Relaxed structures from a DFT study of N on O's site in HfZrO4 (Pc)

They can include metastable forms and reference structures, such as a clean host or a free molecule. Learned potentials proposed many of the starting structures, and made any amorphous part.

A periodic cell (Hf24NO95Zr24, charge +2, net moment 1 μB), relaxed in HSE06:
144
Lattice="-5.2703 -10.0914 5.0721 -5.2277 5.0457 -10.1443 5.2845 -5.0457 -10.1443" pbc="T T T"
Zr -0.1 -1.172 -17.731
O -1.367 -4.829 -16.473
O -1.402 0.164 -16.452
O -0.666 -2.146 -15.914
Hf -2.416 -6.219 -15.231
Hf 0.216 -3.839 -15.231
Hf -2.452 -1.199 -15.202
O -1.163 -4.847 -13.963
O -3.782 -5.232 -13.927
O -3.806 -0.184 -13.94
O -1.196 0.145 -13.915
O -1.822 -7.242 -13.493
O -4.44 -7.92 -13.39
O -4.51 -2.874 -13.4
O 0.738 -2.884 -13.403
O -1.898 -2.197 -13.399
Zr -2.655 -8.989 -12.835
Zr -0.097 -6.167 -12.771
Zr -5.357 -6.244 -12.682
Zr -2.755 -3.864 -12.657
Zr 2.517 -3.859 -12.666
Zr -2.776 1.174 -12.66
Zr -0.123 -1.222 -12.642
O -3.982 -10.051 -11.401
O -1.331 -9.976 -11.448
O 1.228 -5.26 -11.402
O -1.338 -4.888 -11.389
O 3.863 -4.864 -11.384
O -4.018 -0.202 -11.397
O -1.391 0.173 -11.399
O -3.998 -5.259 -11.337
N -2.365 -7.73 -11.04
O -1.031 -7.439 -10.892
O -5.837 -7.275 -10.889
O 1.941 -2.853 -10.878
O -5.947 -2.187 -10.879
O -0.692 -2.193 -10.851
O -3.352 2.183 -10.885
O -3.302 -2.891 -10.836
Hf -2.418 -11.253 -10.142
Hf 0.264 -9.056 -10.115
Hf -5.192 -8.998 -10.066
Hf 2.822 -6.228 -10.127
Hf 0.239 -3.854 -10.136
Hf -5.077 -3.838 -10.115
Hf -2.439 -1.169 -10.131
Hf -5.074 1.167 -10.137
Hf -2.465 -5.938 -9.951
O -3.833 -10.267 -8.88
O -1.199 -9.901 -8.877
O 1.453 -5.221 -8.87
O -6.423 -4.883 -8.868
O 4.085 -4.866 -8.854
O -3.81 -0.157 -8.88
O -6.459 0.185 -8.877
O -1.177 0.183 -8.879
O -3.834 -5.106 -8.771
O -1.146 -4.797 -8.831
O -4.443 -7.83 -8.502
O 0.714 -7.916 -8.373
O -7.114 -7.273 -8.368
O -1.916 -12.265 -8.344
O -1.905 -7.16 -8.3
O 3.356 -7.217 -8.323
O -4.536 -2.807 -8.33
O 0.748 -2.847 -8.341
O -7.162 -2.183 -8.345
O -1.91 -2.14 -8.315
O -4.551 2.181 -8.331
Zr -0.15 -11.297 -7.582
Zr -2.765 -8.89 -7.606
Zr 2.486 -8.903 -7.602
Zr -5.39 -6.226 -7.582
Zr -0.127 -6.242 -7.564
Zr -8.025 -3.864 -7.602
Zr 2.491 -3.857 -7.597
Zr -5.399 -1.15 -7.598
Zr -0.125 -1.166 -7.606
Zr -2.766 1.191 -7.613
Zr -2.763 -3.762 -7.5
O -4.022 -10.265 -6.342
O 1.23 -10.278 -6.33
O -1.4 -9.906 -6.331
O -9.294 -5.231 -6.336
O -4.044 -5.206 -6.29
O 1.222 -5.222 -6.317
O -6.663 -4.876 -6.34
O -1.405 -4.861 -6.309
O -4.01 -0.154 -6.326
O -1.382 0.207 -6.328
O -0.704 -12.288 -5.792
O -3.363 -7.877 -5.844
O 1.908 -7.901 -5.814
O -5.977 -7.268 -5.836
O -0.708 -7.24 -5.778
O -8.587 -2.871 -5.784
O 1.947 -2.857 -5.786
O -3.35 -2.823 -5.751
O -5.963 -2.173 -5.819
O -0.719 -2.194 -5.811
O -3.363 2.262 -5.835
Hf 0.185 -13.971 -5.059
Hf -2.433 -11.26 -5.062
Hf -5.071 -8.934 -5.072
Hf 0.181 -8.924 -5.058
Hf -7.703 -6.257 -5.103
Hf -2.455 -6.216 -5.062
Hf 0.183 -3.862 -5.062
Hf -5.084 -3.85 -5.062
Hf -2.417 -1.141 -5.065
O -3.81 -10.275 -3.812
O -1.187 -9.918 -3.803
O -9.094 -5.294 -3.83
O -3.822 -5.213 -3.785
O -6.439 -4.904 -3.843
O -1.201 -4.855 -3.8
O -3.831 -0.175 -3.809
O -1.192 0.182 -3.795
O -1.883 -12.28 -3.268
O -4.53 -7.934 -3.281
O -7.161 -7.233 -3.291
O -1.922 -7.229 -3.268
O 0.708 -2.863 -3.265
O -1.928 -2.17 -3.268
O -4.561 -2.86 -3.249
Zr -2.763 -8.925 -2.526
Zr -5.384 -6.272 -2.535
Zr -0.161 -6.222 -2.545
Zr -2.78 -3.855 -2.532
Zr -0.16 -1.189 -2.52
O -4.022 -10.288 -1.262
O -1.388 -9.931 -1.255
O -3.993 -5.279 -1.254
O -1.413 -4.854 -1.256
O -3.336 -7.925 -0.721
O -5.966 -7.247 -0.709
O -3.475 -2.824 -0.729
O -0.77 -2.212 -0.732
Hf -2.434 -11.272 0.01
Hf -5.067 -8.926 0.005
Hf -2.436 -6.247 -0.004
O -3.815 -10.287 1.263
O -3.852 -5.25 1.267
O -4.569 -7.926 1.82

A periodic cell (Hf24NO95Zr24, charge +1), relaxed in HSE06:
144
Lattice="-5.2703 -10.0914 5.0721 -5.2277 5.0457 -10.1443 5.2845 -5.0457 -10.1443" pbc="T T T"
Zr -0.096 -1.172 -17.722
O -1.365 -4.831 -16.48
O -1.405 0.165 -16.449
O -0.665 -2.154 -15.911
Hf -2.415 -6.213 -15.246
Hf 0.213 -3.863 -15.212
Hf -2.45 -1.202 -15.205
O -1.171 -4.868 -13.953
O -3.791 -5.23 -13.943
O -3.804 -0.184 -13.94
O -1.197 0.15 -13.917
O -1.846 -7.252 -13.537
O -4.448 -7.916 -13.383
O -4.521 -2.869 -13.407
O 0.734 -2.875 -13.4
O -1.897 -2.189 -13.399
Zr -2.643 -8.957 -12.78
Zr -5.356 -6.24 -12.688
Zr -0.167 -6.236 -12.697
Zr -2.762 -3.857 -12.677
Zr 2.507 -3.875 -12.669
Zr -2.778 1.18 -12.661
Zr -0.12 -1.214 -12.641
O -4.005 -10.066 -11.395
O -1.369 -10.023 -11.444
O -3.985 -5.253 -11.364
O 1.222 -5.254 -11.395
O 3.863 -4.862 -11.382
O -1.351 -4.796 -11.393
O -4.025 -0.188 -11.398
O -1.395 0.183 -11.398
O -2.476 -7.78 -10.993
N -1.016 -7.416 -10.945
O -5.826 -7.267 -10.88
O -3.315 -2.866 -10.856
O 1.941 -2.849 -10.874
O -5.954 -2.189 -10.877
O -3.349 2.195 -10.886
O -0.681 -2.165 -10.837
Hf -2.428 -11.268 -10.131
Hf -5.186 -8.997 -10.062
Hf 0.203 -8.991 -10.137
Hf 2.818 -6.223 -10.129
Hf -5.064 -3.847 -10.127
Hf 0.235 -3.848 -10.14
Hf -2.437 -1.168 -10.132
Hf -5.074 1.174 -10.138
Hf -2.413 -5.991 -10.033
O -3.837 -10.274 -8.876
O -1.204 -9.907 -8.875
O 1.456 -5.217 -8.868
O -6.419 -4.879 -8.872
O 4.094 -4.867 -8.851
O -1.148 -4.814 -8.85
O -3.809 -0.156 -8.88
O -6.454 0.186 -8.882
O -1.178 0.182 -8.874
O -3.82 -5.142 -8.808
O -4.464 -7.856 -8.467
O 0.711 -7.92 -8.352
O -7.117 -7.267 -8.368
O -7.163 -2.183 -8.351
O -1.912 -12.276 -8.338
O 3.354 -7.217 -8.324
O -1.925 -7.15 -8.257
O 0.744 -2.853 -8.33
O -4.532 -2.821 -8.346
O -1.909 -2.153 -8.324
O -4.545 2.192 -8.342
Zr -0.143 -11.291 -7.594
Zr -2.763 -8.884 -7.608
Zr 2.478 -8.909 -7.614
Zr -5.383 -6.223 -7.594
Zr -0.135 -6.242 -7.579
Zr -8.023 -3.859 -7.601
Zr 2.491 -3.859 -7.596
Zr -5.398 -1.159 -7.609
Zr -0.132 -1.173 -7.602
Zr -2.767 1.19 -7.608
Zr -2.766 -3.798 -7.538
O -4.022 -10.261 -6.338
O 1.227 -10.275 -6.335
O -1.397 -9.904 -6.333
O -9.294 -5.229 -6.326
O -4.038 -5.21 -6.305
O 1.221 -5.224 -6.32
O -6.661 -4.876 -6.339
O -1.401 -4.854 -6.316
O -4.02 -0.162 -6.331
O -1.394 0.194 -6.325
O -0.699 -12.282 -5.784
O -3.355 -7.885 -5.821
O 1.914 -7.909 -5.806
O -5.969 -7.258 -5.83
O -0.702 -7.231 -5.77
O -8.595 -2.861 -5.802
O 1.954 -2.859 -5.782
O -3.344 -2.83 -5.78
O -5.968 -2.184 -5.846
O -0.707 -2.191 -5.802
O -3.371 2.252 -5.838
Hf 0.194 -13.963 -5.05
Hf -2.432 -11.259 -5.066
Hf -5.073 -8.928 -5.068
Hf 0.177 -8.923 -5.066
Hf -7.699 -6.244 -5.091
Hf -2.45 -6.216 -5.067
Hf 0.182 -3.865 -5.064
Hf -5.079 -3.848 -5.071
Hf -2.433 -1.153 -5.058
O -3.812 -10.279 -3.809
O -1.192 -9.913 -3.805
O -9.066 -5.262 -3.81
O -3.822 -5.221 -3.795
O -6.433 -4.889 -3.826
O -1.2 -4.856 -3.801
O -3.811 -0.157 -3.814
O -1.181 0.174 -3.792
O -1.887 -12.279 -3.265
O -4.537 -7.94 -3.272
O -7.16 -7.24 -3.296
O -1.927 -7.226 -3.266
O -4.54 -2.85 -3.293
O 0.709 -2.863 -3.265
O -1.923 -2.175 -3.265
Zr -2.768 -8.922 -2.527
Zr -5.39 -6.268 -2.527
Zr -0.167 -6.223 -2.538
Zr -2.794 -3.856 -2.535
Zr -0.157 -1.188 -2.517
O -4.023 -10.288 -1.26
O -1.387 -9.932 -1.257
O -4.022 -5.256 -1.259
O -1.424 -4.854 -1.257
O -3.343 -7.918 -0.725
O -5.974 -7.269 -0.71
O -3.466 -2.814 -0.736
O -0.766 -2.208 -0.731
Hf -2.431 -11.271 0.01
Hf -5.071 -8.932 0.007
Hf -2.457 -6.234 -0.003
O -3.807 -10.289 1.267
O -3.847 -5.255 1.276
O -4.568 -7.929 1.814

A periodic cell (Hf24NO95Zr24, charge -1), relaxed in HSE06:
144
Lattice="-5.2703 -10.0914 5.0721 -5.2277 5.0457 -10.1443 5.2845 -5.0457 -10.1443" pbc="T T T"
Zr -0.103 -1.179 -17.743
O -1.368 -4.848 -16.467
O -1.366 0.185 -16.473
O -0.672 -2.186 -15.934
Hf -2.409 -6.221 -15.217
Hf 0.214 -3.872 -15.207
Hf -2.412 -1.174 -15.21
O -3.794 -5.226 -13.968
O -1.166 -4.869 -13.943
O -3.783 -0.175 -13.946
O -1.163 0.176 -13.948
O -4.522 -7.918 -13.405
O -1.898 -7.224 -13.41
O -4.52 -2.867 -13.425
O 0.734 -2.873 -13.402
O -1.888 -2.179 -13.414
Zr -2.752 -8.904 -12.663
Zr -5.382 -6.227 -12.681
Zr -0.134 -6.235 -12.657
Zr -2.753 -3.867 -12.681
Zr 2.503 -3.868 -12.674
Zr -0.124 -1.182 -12.672
Zr -2.743 1.193 -12.676
O -4.004 -5.226 -11.452
O -4.008 -10.274 -11.398
O -1.381 -9.913 -11.402
O 1.251 -5.233 -11.4
O 3.88 -4.86 -11.402
O -1.382 -4.849 -11.395
O -4.009 -0.171 -11.403
O -1.382 0.182 -11.403
O -3.321 -7.904 -10.855
O -5.949 -7.236 -10.867
O -0.679 -7.243 -10.874
O 1.94 -2.861 -10.864
O -3.329 -2.837 -10.902
O -5.951 -2.18 -10.853
O -0.686 -2.189 -10.866
O -3.315 2.198 -10.867
Hf -2.425 -11.268 -10.138
Hf -5.051 -8.909 -10.128
Hf 0.199 -8.912 -10.138
Hf -2.464 -6.19 -10.108
Hf 2.835 -6.22 -10.136
Hf -5.023 -3.916 -10.114
Hf 0.199 -3.875 -10.138
Hf -2.428 -1.185 -10.136
Hf -5.048 1.179 -10.14
O -3.803 -10.286 -8.875
O -1.173 -9.922 -8.878
N -3.838 -5.229 -8.865
O 1.464 -5.226 -8.873
O -1.147 -4.884 -8.871
O 4.087 -4.866 -8.875
O -6.495 -4.827 -8.884
O -3.797 -0.162 -8.878
O -6.43 0.189 -8.874
O -1.175 0.184 -8.873
O -1.899 -2.188 -8.355
O -1.908 -12.273 -8.332
O -4.547 -7.954 -8.303
O 0.73 -7.918 -8.336
O -1.886 -7.251 -8.329
O -7.154 -7.218 -8.349
O 3.354 -7.219 -8.331
O 0.725 -2.872 -8.335
O -4.535 -2.814 -8.347
O -7.181 -2.154 -8.31
O -4.533 2.182 -8.332
Zr -0.134 -11.277 -7.604
Zr -2.77 -8.909 -7.599
Zr 2.493 -8.911 -7.607
Zr -5.355 -6.183 -7.643
Zr -0.137 -6.236 -7.597
Zr -8.025 -3.866 -7.609
Zr -2.797 -3.907 -7.622
Zr 2.492 -3.864 -7.599
Zr -5.393 -1.174 -7.6
Zr -0.15 -1.195 -7.607
Zr -2.762 1.187 -7.6
O -4.022 -10.283 -6.326
O 1.237 -10.277 -6.34
O -1.391 -9.914 -6.334
O -9.27 -5.228 -6.334
O -4.02 -5.236 -6.281
O 1.236 -5.233 -6.329
O -1.391 -4.871 -6.325
O -6.636 -4.849 -6.337
O -4.024 -0.178 -6.33
O -1.399 0.178 -6.33
O -0.701 -12.281 -5.789
O -3.321 -7.913 -5.777
O 1.923 -7.901 -5.799
O -5.953 -7.231 -5.769
O -0.705 -7.238 -5.787
O -8.589 -2.857 -5.789
O -3.348 -2.852 -5.777
O 1.918 -2.86 -5.794
O -5.96 -2.179 -5.785
O -0.707 -2.191 -5.787
O -3.334 2.189 -5.787
Hf 0.196 -13.964 -5.067
Hf -2.443 -11.267 -5.07
Hf -5.069 -8.909 -5.069
Hf 0.189 -8.92 -5.075
Hf -7.674 -6.217 -5.075
Hf -2.439 -6.22 -5.058
Hf -5.065 -3.863 -5.057
Hf 0.183 -3.88 -5.066
Hf -2.448 -1.185 -5.068
O -3.818 -10.277 -3.8
O -1.193 -9.911 -3.809
O -9.067 -5.223 -3.803
O -3.815 -5.227 -3.781
O -6.444 -4.864 -3.798
O -1.186 -4.874 -3.793
O -3.822 -0.183 -3.802
O -1.199 0.18 -3.802
O -1.924 -12.272 -3.267
O -4.551 -7.919 -3.253
O -7.179 -7.217 -3.255
O 0.706 -2.869 -3.261
O -1.921 -2.178 -3.258
O -1.924 -7.226 -3.249
O -4.55 -2.87 -3.246
Zr -2.78 -8.915 -2.525
Zr -5.404 -6.228 -2.526
Zr -0.149 -6.245 -2.505
Zr -2.777 -3.866 -2.519
Zr -0.151 -1.182 -2.532
O -4.043 -10.279 -1.26
O -1.41 -9.922 -1.267
O -4.038 -5.231 -1.25
O -1.408 -4.853 -1.251
O -3.35 -7.911 -0.711
O -5.977 -7.241 -0.72
O -3.336 -2.86 -0.709
O -0.712 -2.183 -0.717
Hf -2.461 -11.266 0.003
Hf -5.089 -8.926 0.002
Hf -2.446 -6.23 0.009
O -3.856 -10.283 1.266
O -3.833 -5.228 1.27
O -4.569 -7.922 1.808

A periodic cell (Hf24NO95Zr24, charge +2, net moment 1 μB), relaxed in DD-r2SCAN (20.5% exact exchange):
144
Lattice="-5.2573 -10.0683 5.0593 -5.2122 5.0342 -10.1186 5.2723 -5.0342 -10.1186" pbc="T T T"
Zr -0.093 -1.17 -17.685
O -1.35 -4.814 -16.43
O -1.385 0.166 -16.41
O -0.655 -2.138 -15.859
Hf -2.404 -6.204 -15.192
Hf 0.22 -3.835 -15.191
Hf -2.439 -1.194 -15.164
O -3.773 -5.226 -13.896
O -1.162 -4.831 -13.926
O -3.796 -0.19 -13.907
O -1.192 0.154 -13.884
O -1.823 -7.215 -13.448
O -4.501 -2.878 -13.355
O 0.734 -2.889 -13.359
O -1.895 -2.181 -13.354
O -4.433 -7.913 -13.347
Zr -2.645 -8.969 -12.802
Zr -5.337 -6.227 -12.651
Zr -0.095 -6.158 -12.733
Zr -2.741 -3.857 -12.626
Zr 2.516 -3.853 -12.635
Zr -0.116 -1.217 -12.612
Zr -2.762 1.17 -12.627
O -3.959 -10.036 -11.369
O -1.317 -9.951 -11.42
O 1.237 -5.25 -11.371
O -1.323 -4.874 -11.357
O 3.866 -4.85 -11.355
O -3.995 -0.205 -11.368
O -1.373 0.175 -11.37
O -3.974 -5.25 -11.311
N -2.364 -7.722 -10.996
O -1.025 -7.42 -10.858
O -5.815 -7.253 -10.85
O -3.285 -2.889 -10.794
O 1.945 -2.85 -10.837
O -5.922 -2.178 -10.837
O -0.682 -2.184 -10.811
O -3.335 2.174 -10.844
Hf -2.408 -11.226 -10.118
Hf 0.263 -9.035 -10.093
Hf 2.818 -6.21 -10.101
Hf -5.059 -3.831 -10.09
Hf 0.242 -3.846 -10.11
Hf -2.428 -1.165 -10.106
Hf -5.057 1.162 -10.112
Hf -5.171 -8.979 -10.043
Hf -2.453 -5.921 -9.926
O -3.826 -10.252 -8.859
O -1.2 -9.869 -8.859
O -3.804 -0.165 -8.86
O -6.446 0.193 -8.857
O -1.177 0.19 -8.86
O 1.446 -5.217 -8.848
O -3.825 -5.101 -8.753
O -6.409 -4.864 -8.848
O -1.147 -4.776 -8.809
O 4.072 -4.848 -8.835
O -4.431 -7.821 -8.472
O -1.915 -12.226 -8.312
O 0.708 -7.908 -8.343
O -7.098 -7.245 -8.336
O 3.343 -7.19 -8.292
O -1.901 -7.133 -8.271
O 0.743 -2.851 -8.309
O -4.528 -2.812 -8.297
O -7.147 -2.166 -8.311
O -1.908 -2.123 -8.284
O -4.542 2.165 -8.301
Zr -0.144 -11.27 -7.564
Zr -2.751 -8.871 -7.586
Zr 2.483 -8.885 -7.584
Zr -5.37 -6.21 -7.563
Zr -7.998 -3.856 -7.582
Zr 2.49 -3.849 -7.577
Zr -0.119 -1.162 -7.587
Zr -5.38 -1.146 -7.579
Zr -2.753 1.186 -7.594
Zr -0.119 -6.225 -7.544
Zr -2.75 -3.755 -7.481
O 1.239 -10.258 -6.315
O -3.999 -10.245 -6.325
O -1.383 -9.88 -6.315
O -9.257 -5.224 -6.318
O -4.02 -5.198 -6.275
O 1.231 -5.212 -6.299
O -6.632 -4.861 -6.324
O -1.388 -4.847 -6.291
O -3.987 -0.159 -6.31
O -1.366 0.21 -6.312
O -0.694 -12.256 -5.765
O -3.346 -7.863 -5.816
O 1.91 -7.886 -5.787
O -5.953 -7.248 -5.809
O -0.698 -7.22 -5.75
O -8.556 -2.87 -5.754
O 1.949 -2.854 -5.758
O -5.939 -2.164 -5.79
O -0.709 -2.185 -5.784
O -3.348 2.252 -5.809
O -3.332 -2.822 -5.723
Hf -2.423 -11.233 -5.05
Hf -5.054 -8.916 -5.059
Hf -7.679 -6.24 -5.09
Hf -5.066 -3.845 -5.05
Hf -2.408 -1.137 -5.053
Hf 0.188 -13.942 -5.047
Hf 0.185 -8.906 -5.045
Hf -2.444 -6.2 -5.049
Hf 0.186 -3.854 -5.048
O -3.803 -10.259 -3.805
O -1.188 -9.888 -3.797
O -9.073 -5.288 -3.822
O -3.814 -5.209 -3.779
O -6.422 -4.889 -3.838
O -1.2 -4.837 -3.792
O -3.823 -0.182 -3.802
O -1.192 0.189 -3.788
O -1.883 -12.241 -3.25
O -4.522 -7.929 -3.262
O -7.146 -7.207 -3.273
O -1.921 -7.202 -3.249
O -4.555 -2.866 -3.232
O 0.702 -2.868 -3.246
O -1.928 -2.154 -3.25
Zr -2.751 -8.906 -2.52
Zr -5.364 -6.256 -2.53
Zr -0.157 -6.206 -2.538
Zr -2.769 -3.847 -2.527
Zr -0.154 -1.184 -2.514
O -4 -10.268 -1.258
O -1.373 -9.904 -1.25
O -3.973 -5.268 -1.251
O -1.399 -4.84 -1.253
O -3.321 -7.909 -0.705
O -5.944 -7.226 -0.693
O -3.463 -2.817 -0.718
O -0.762 -2.204 -0.718
Hf -2.425 -11.244 0.009
Hf -5.051 -8.907 0.006
Hf -2.428 -6.23 -0.003
O -3.809 -10.272 1.258
O -3.848 -5.246 1.26
O -4.562 -7.919 1.827

A periodic cell (Hf24NO95Zr24, charge +1), relaxed in DD-r2SCAN (20.5% exact exchange):
144
Lattice="-5.2573 -10.0683 5.0593 -5.2122 5.0342 -10.1186 5.2723 -5.0342 -10.1186" pbc="T T T"
Zr -0.09 -1.168 -17.678
O -1.349 -4.816 -16.438
O -1.387 0.169 -16.409
O -0.656 -2.145 -15.858
Hf -2.405 -6.196 -15.209
Hf 0.216 -3.856 -15.175
Hf -2.439 -1.195 -15.168
O -3.785 -5.224 -13.913
O -1.172 -4.847 -13.921
O -3.797 -0.189 -13.908
O -1.194 0.159 -13.888
O -1.848 -7.221 -13.491
O -4.513 -2.873 -13.363
O 0.728 -2.88 -13.357
O -1.896 -2.17 -13.355
O -4.441 -7.908 -13.339
Zr -2.634 -8.933 -12.744
Zr -5.338 -6.223 -12.658
Zr -0.162 -6.218 -12.668
Zr 2.504 -3.868 -12.637
Zr -2.75 -3.849 -12.647
Zr -0.115 -1.208 -12.611
Zr -2.765 1.176 -12.63
O -3.982 -10.052 -11.364
O -1.353 -9.997 -11.415
O 1.228 -5.245 -11.366
O -1.337 -4.784 -11.365
O 3.864 -4.848 -11.354
O -4.002 -0.192 -11.37
O -1.379 0.186 -11.371
O -3.965 -5.242 -11.339
O -2.479 -7.774 -10.944
N -1.01 -7.398 -10.902
O -5.804 -7.245 -10.84
O -3.299 -2.864 -10.816
O 1.943 -2.847 -10.834
O -5.931 -2.179 -10.837
O -0.672 -2.156 -10.797
O -3.333 2.186 -10.846
Hf -2.419 -11.24 -10.107
Hf 0.204 -8.977 -10.112
Hf 2.813 -6.207 -10.104
Hf -5.048 -3.84 -10.103
Hf 0.236 -3.841 -10.114
Hf -2.427 -1.163 -10.108
Hf -5.058 1.169 -10.114
Hf -5.163 -8.976 -10.04
Hf -2.407 -5.976 -10.01
O -3.83 -10.258 -8.856
O -1.206 -9.878 -8.855
O -6.408 -4.859 -8.852
O -3.804 -0.164 -8.861
O -6.442 0.193 -8.863
O -1.18 0.189 -8.856
O 1.447 -5.213 -8.849
O -3.816 -5.138 -8.791
O -1.152 -4.793 -8.831
O 4.078 -4.849 -8.833
O -4.456 -7.849 -8.434
O -1.913 -12.237 -8.307
O 0.703 -7.913 -8.321
O -7.103 -7.238 -8.336
O 3.34 -7.19 -8.293
O 0.736 -2.857 -8.298
O -4.526 -2.826 -8.313
O -7.149 -2.166 -8.319
O -1.909 -2.137 -8.293
O -4.538 2.176 -8.312
O -1.927 -7.12 -8.225
Zr -0.139 -11.265 -7.576
Zr -2.75 -8.864 -7.589
Zr 2.475 -8.889 -7.596
Zr -5.365 -6.206 -7.576
Zr -0.131 -6.225 -7.56
Zr -7.998 -3.852 -7.583
Zr 2.488 -3.853 -7.578
Zr -5.38 -1.155 -7.59
Zr -0.128 -1.168 -7.584
Zr -2.756 1.185 -7.59
Zr -2.755 -3.792 -7.521
O 1.234 -10.254 -6.32
O -4 -10.241 -6.322
O -1.382 -9.878 -6.317
O -9.258 -5.221 -6.309
O -4.015 -5.202 -6.291
O 1.229 -5.216 -6.303
O -6.632 -4.86 -6.322
O -1.385 -4.839 -6.3
O -3.999 -0.166 -6.314
O -1.379 0.197 -6.31
O -0.691 -12.25 -5.756
O -3.34 -7.872 -5.792
O 1.915 -7.894 -5.778
O -5.947 -7.237 -5.803
O -8.567 -2.858 -5.775
O 1.955 -2.857 -5.755
O -3.328 -2.829 -5.753
O -5.946 -2.175 -5.817
O -0.699 -2.181 -5.774
O -3.357 2.242 -5.812
O -0.693 -7.211 -5.743
Hf -2.425 -11.231 -5.054
Hf -5.057 -8.91 -5.056
Hf 0.179 -8.905 -5.055
Hf -7.676 -6.227 -5.077
Hf -2.441 -6.2 -5.056
Hf 0.184 -3.857 -5.052
Hf -5.063 -3.843 -5.06
Hf 0.195 -13.934 -5.038
Hf -2.426 -1.149 -5.047
O -3.808 -10.264 -3.802
O -1.194 -9.883 -3.799
O -9.047 -5.255 -3.801
O -3.817 -5.217 -3.789
O -6.42 -4.871 -3.82
O -1.201 -4.838 -3.795
O -3.81 -0.167 -3.806
O -1.185 0.181 -3.786
O -4.531 -7.934 -3.252
O -7.147 -7.214 -3.278
O -4.536 -2.856 -3.275
O -1.889 -12.239 -3.246
O -1.929 -7.198 -3.247
O 0.7 -2.867 -3.247
O -1.924 -2.159 -3.247
Zr -2.758 -8.903 -2.522
Zr -5.373 -6.252 -2.524
Zr -0.164 -6.207 -2.532
Zr -2.783 -3.848 -2.53
Zr -0.154 -1.183 -2.513
O -4.002 -10.269 -1.256
O -1.374 -9.904 -1.254
O -4.001 -5.247 -1.258
O -1.411 -4.839 -1.255
O -3.329 -7.904 -0.71
O -5.954 -7.248 -0.694
O -3.454 -2.811 -0.722
O -0.76 -2.2 -0.717
Hf -2.424 -11.242 0.009
Hf -5.057 -8.914 0.006
Hf -2.449 -6.217 -0.003
O -3.805 -10.274 1.262
O -3.844 -5.251 1.268
O -4.563 -7.923 1.82
